Relaxed structures: Pm-3m KMgH3(110) on Fd-3m La2Zr2O7(110)

4 cells of KMgH3(110) on 1 of La2Zr2O7(110), with [001] along [1-10]; the film is strained by −4.0% and −4.0% in the plane and +1.2% along its normal. The learned potential PET-MAD placed the film on the substrate, for up to three pairs of terminations. DFT then relaxed up to 6 Å on each side of the interface, with the rest of the substrate held and the rest of the film rigid, and the same atoms of each slab alone.

The interface (84 H, 28 K, 20 La, 28 Mg, 70 O and 20 Zr atoms), relaxed in r2SCAN+rVV10:
250
Lattice="7.6252 0 0 0 10.7837 0 0 0 53.76" pbc="T T F"
O 1.7 8.136 6.949
O 5.925 8.134 6.955
La 3.809 9.623 7.177
Zr 0 9.255 7.275
O 1.493 0.008 7.502
O 6.132 0.007 7.501
O 3.814 0.68 8.822
La 5.697 6.744 8.949
O 0 2.134 9.043
O 3.813 5.228 9.032
La 1.927 6.744 8.955
O 3.81 8.34 8.988
Zr 1.81 1.202 9.118
Zr 5.815 1.199 9.117
O 0 5.549 9.101
O 0.003 8.571 9.108
O 2.254 2.711 10.494
O 5.368 2.712 10.49
O 1.597 10.747 10.64
O 6.027 10.748 10.642
Zr 3.811 4.118 10.801
La 7.624 4.053 10.795
La 3.812 9.314 11.03
Zr 0 9.361 11.021
O 2.242 5.39 11.304
O 5.381 5.387 11.31
O 1.597 8.108 11.283
O 6.028 8.105 11.278
O 3.813 0 12.84
La 1.906 1.348 12.84
La 5.719 1.348 12.84
O 0 2.696 12.84
O 3.813 3.158 12.84
O 0 5.854 12.84
Zr 1.906 6.74 12.84
Zr 5.719 6.74 12.84
O 3.813 7.626 12.84
O 0 10.322 12.84
O 2.233 5.392 14.419
O 5.392 5.392 14.419
O 1.579 8.088 14.419
O 6.046 8.088 14.419
La 0 4.044 14.746
Zr 3.813 4.044 14.746
Zr 0 9.436 14.746
La 3.813 9.436 14.746
O 1.579 0 15.073
O 6.046 0 15.073
O 2.233 2.696 15.073
O 5.392 2.696 15.073
O 3.813 0.462 16.653
Zr 1.906 1.348 16.653
Zr 5.719 1.348 16.653
O 0 2.234 16.653
O 3.813 4.93 16.653
O 0 5.392 16.653
La 1.906 6.74 16.653
La 5.719 6.74 16.653
O 3.813 8.088 16.653
O 0 8.55 16.653
O 1.579 0 18.232
O 6.046 0 18.232
O 2.233 2.696 18.232
O 5.392 2.696 18.232
La 0 4.044 18.559
Zr 3.813 4.044 18.559
Zr 0 9.436 18.559
La 3.813 9.436 18.559
O 2.233 5.392 18.886
O 5.392 5.392 18.886
O 1.579 8.088 18.886
O 6.046 8.088 18.886
O 3.813 0 20.465
La 1.906 1.348 20.465
La 5.719 1.348 20.465
O 0 2.696 20.465
O 3.813 3.158 20.465
O 0 5.854 20.465
Zr 1.906 6.74 20.465
Zr 5.719 6.74 20.465
O 3.813 7.626 20.465
O 0 10.322 20.465
O 1.577 8.132 22.006
O 6.06 8.16 21.955
O 5.361 5.448 22.051
O 2.246 5.453 22.065
La 3.829 9.235 22.282
Zr 0.003 9.375 22.337
Zr 3.81 4.12 22.449
La 7.605 4.123 22.437
O 1.655 0.001 22.643
O 5.977 -0.001 22.657
O 2.176 2.771 22.661
O 5.432 2.766 22.671
Zr 1.813 1.334 24.105
Zr 5.801 1.328 24.119
O 7.618 2.257 24.334
O 3.801 5.101 24.293
O 7.604 5.51 24.251
O 7.604 8.39 24.262
La 1.946 6.6 24.439
O 3.811 8.208 24.37
La 5.644 6.57 24.586
O 3.803 1.114 24.657
O 1.384 10.757 25.51
O 6.221 10.775 25.543
Zr 7.61 9.295 26.018
La 3.778 9.873 26.135
O 1.667 8.315 26.785
O 5.918 8.287 26.763
H 1.897 5.167 27.009
H 5.651 5.189 27
K 7.595 1.467 27.543
H 5.212 0.142 27.688
H 2.337 0.153 27.689
K 3.759 6.692 28.209
K 7.598 6.652 28.262
H 7.591 9.749 28.252
H 7.579 3.916 28.48
H 3.781 9.175 28.548
H 3.777 3.891 28.574
Mg 1.865 4.142 28.595
Mg 5.679 4.149 28.597
Mg 1.846 9.409 28.619
Mg 5.716 9.402 28.612
K 3.778 1.381 29.003
H 1.788 2.671 29.911
H 5.754 2.676 29.92
H 1.712 8.031 29.916
H 5.84 8.03 29.912
H 1.859 5.409 29.956
H 5.683 5.415 29.953
H 1.874 10.664 30.175
H 5.673 10.664 30.173
H 3.771 6.754 31.322
K 3.771 4.033 31.437
K 7.583 4.007 31.407
Mg 1.85 6.733 31.379
Mg 5.692 6.734 31.377
H 7.584 6.686 31.445
Mg 1.812 1.31 31.452
Mg 5.73 1.311 31.452
H 3.771 1.367 31.499
K 3.773 9.409 31.466
K 7.584 9.424 31.485
H 7.584 1.335 31.575
H 1.861 2.7 32.836
H 5.678 2.699 32.838
H 1.885 5.377 32.82
H 5.654 5.377 32.819
H 1.869 8.07 32.826
H 5.67 8.071 32.825
H 1.867 10.777 32.903
H 5.672 10.777 32.903
K 3.769 1.332 34.276
K 7.582 1.332 34.276
Mg 1.863 4.028 34.276
H 3.769 4.028 34.276
Mg 5.675 4.028 34.276
H 7.582 4.028 34.276
K 3.769 6.724 34.276
K 7.582 6.724 34.276
Mg 1.863 9.42 34.276
H 3.769 9.42 34.276
Mg 5.675 9.42 34.276
H 7.582 9.42 34.276
H 1.863 2.68 35.697
H 5.675 2.68 35.697
H 1.863 5.376 35.697
H 5.675 5.376 35.697
H 1.863 8.072 35.697
H 5.675 8.072 35.697
H 1.863 10.768 35.697
H 5.675 10.768 35.697
Mg 1.863 1.332 37.118
H 3.769 1.332 37.118
Mg 5.675 1.332 37.118
H 7.582 1.332 37.118
K 3.769 4.028 37.118
K 7.582 4.028 37.118
Mg 1.863 6.724 37.118
H 3.769 6.724 37.118
Mg 5.675 6.724 37.118
H 7.582 6.724 37.118
K 3.769 9.42 37.118
K 7.582 9.42 37.118
H 1.863 2.68 38.54
H 5.675 2.68 38.54
H 1.863 5.376 38.54
H 5.675 5.376 38.54
H 1.863 8.072 38.54
H 5.675 8.072 38.54
H 1.863 10.768 38.54
H 5.675 10.768 38.54
K 3.769 1.332 39.961
K 7.582 1.332 39.961
Mg 1.863 4.028 39.961
H 3.769 4.028 39.961
Mg 5.675 4.028 39.961
H 7.582 4.028 39.961
K 3.769 6.724 39.961
K 7.582 6.724 39.961
Mg 1.863 9.42 39.961
H 3.769 9.42 39.961
Mg 5.675 9.42 39.961
H 7.582 9.42 39.961
H 1.863 2.68 41.382
H 5.675 2.68 41.382
H 1.863 5.376 41.382
H 5.675 5.376 41.382
H 1.863 8.072 41.382
H 5.675 8.072 41.382
H 1.863 10.768 41.382
H 5.675 10.768 41.382
Mg 1.863 1.33 42.817
H 3.769 1.333 42.776
Mg 5.676 1.33 42.817
H 7.582 1.333 42.776
K 3.768 4.01 42.776
K 7.581 4.01 42.776
Mg 1.863 6.722 42.817
H 3.769 6.725 42.776
Mg 5.676 6.722 42.817
H 7.582 6.725 42.776
K 3.768 9.402 42.776
K 7.581 9.402 42.776
H 1.86 5.343 44.125
H 5.673 5.343 44.125
H 1.86 10.735 44.125
H 5.673 10.735 44.125
H 1.861 2.602 44.297
H 5.673 2.602 44.297
H 1.861 7.994 44.297
H 5.673 7.994 44.297
H 3.768 3.835 45.535
H 7.58 3.835 45.535
Mg 1.863 4.114 45.522
Mg 5.676 4.114 45.522
H 3.768 9.227 45.535
H 7.58 9.227 45.535
Mg 1.863 9.506 45.522
Mg 5.676 9.506 45.522
K 3.769 1.256 45.914
K 7.582 1.256 45.914
K 3.769 6.648 45.914
K 7.582 6.648 45.914
H 1.861 5.259 46.925
H 5.674 5.259 46.925
H 1.861 10.651 46.925
H 5.674 10.651 46.925

The strained slab of Pm-3m KMgH3(110) alone (84 H, 28 K and 28 Mg atoms), relaxed in r2SCAN+rVV10:
140
Lattice="7.6252 0 0 0 10.7837 0 0 0 33.6" pbc="T T F"
H 1.841 5.283 6.999
H 5.656 5.28 6.997
H 1.84 10.671 6.997
H 5.655 10.672 6.997
K 3.747 1.26 7.999
K 7.561 1.256 8.014
K 3.751 6.65 8.003
K 7.56 6.652 8.006
H 3.749 3.846 8.338
H 7.562 3.843 8.34
H 3.748 9.236 8.34
H 7.561 9.238 8.342
Mg 1.843 4.124 8.394
Mg 5.656 4.122 8.394
Mg 1.843 9.514 8.394
Mg 5.654 9.515 8.395
H 1.844 2.593 9.588
H 5.653 2.593 9.588
H 1.842 7.984 9.589
H 5.655 7.985 9.589
H 1.842 5.339 9.795
H 5.656 5.34 9.793
H 1.842 10.732 9.794
H 5.654 10.732 9.794
Mg 1.843 1.327 11.102
H 3.749 1.329 11.122
Mg 5.655 1.327 11.102
H 7.562 1.329 11.119
K 3.749 4.006 11.141
K 7.562 4.008 11.144
Mg 1.843 6.718 11.102
H 3.749 6.721 11.121
Mg 5.655 6.718 11.102
H 7.562 6.721 11.121
K 3.748 9.399 11.144
K 7.561 9.398 11.141
H 1.843 2.686 12.516
H 5.656 2.686 12.515
H 1.843 5.379 12.545
H 5.656 5.379 12.545
H 1.843 8.078 12.516
H 5.656 8.078 12.515
H 1.843 10.771 12.545
H 5.656 10.771 12.545
K 3.75 1.333 13.952
K 7.563 1.333 13.952
Mg 1.844 4.029 13.952
H 3.75 4.029 13.952
Mg 5.656 4.029 13.952
H 7.563 4.029 13.952
K 3.75 6.725 13.952
K 7.563 6.725 13.952
Mg 1.844 9.421 13.952
H 3.75 9.421 13.952
Mg 5.656 9.421 13.952
H 7.563 9.421 13.952
H 1.844 2.681 15.373
H 5.656 2.681 15.373
H 1.844 5.377 15.373
H 5.656 5.377 15.373
H 1.844 8.073 15.373
H 5.656 8.073 15.373
H 1.844 10.769 15.373
H 5.656 10.769 15.373
Mg 1.844 1.333 16.795
H 3.75 1.333 16.795
Mg 5.656 1.333 16.795
H 7.563 1.333 16.795
K 3.75 4.029 16.795
K 7.563 4.029 16.795
Mg 1.844 6.725 16.795
H 3.75 6.725 16.795
Mg 5.656 6.725 16.795
H 7.563 6.725 16.795
K 3.75 9.421 16.795
K 7.563 9.421 16.795
H 1.844 2.681 18.216
H 5.656 2.681 18.216
H 1.844 5.377 18.216
H 5.656 5.377 18.216
H 1.844 8.073 18.216
H 5.656 8.073 18.216
H 1.844 10.769 18.216
H 5.656 10.769 18.216
K 3.75 1.333 19.637
K 7.563 1.333 19.637
Mg 1.844 4.029 19.637
H 3.75 4.029 19.637
Mg 5.656 4.029 19.637
H 7.563 4.029 19.637
K 3.75 6.725 19.637
K 7.563 6.725 19.637
Mg 1.844 9.421 19.637
H 3.75 9.421 19.637
Mg 5.656 9.421 19.637
H 7.563 9.421 19.637
H 1.844 2.681 21.059
H 5.656 2.681 21.059
H 1.844 5.377 21.059
H 5.656 5.377 21.059
H 1.844 8.073 21.059
H 5.656 8.073 21.059
H 1.844 10.769 21.059
H 5.656 10.769 21.059
Mg 1.844 1.331 22.494
H 3.75 1.333 22.452
Mg 5.657 1.331 22.494
H 7.563 1.333 22.452
K 3.749 4.01 22.452
K 7.562 4.01 22.452
Mg 1.844 6.723 22.494
H 3.75 6.725 22.452
Mg 5.657 6.723 22.494
H 7.563 6.725 22.452
K 3.749 9.402 22.452
K 7.562 9.402 22.452
H 1.841 5.343 23.801
H 5.654 5.343 23.801
H 1.841 10.735 23.801
H 5.654 10.735 23.801
H 1.841 2.603 23.973
H 5.654 2.603 23.973
H 1.841 7.995 23.973
H 5.654 7.995 23.973
H 3.749 3.836 25.212
H 7.561 3.836 25.212
Mg 1.844 4.115 25.199
Mg 5.657 4.115 25.199
H 3.749 9.227 25.212
H 7.561 9.227 25.212
Mg 1.844 9.507 25.199
Mg 5.657 9.507 25.199
K 3.75 1.257 25.59
K 7.563 1.257 25.59
K 3.75 6.649 25.59
K 7.563 6.649 25.59
H 1.843 5.26 26.602
H 5.655 5.26 26.602
H 1.843 10.652 26.602
H 5.655 10.652 26.602
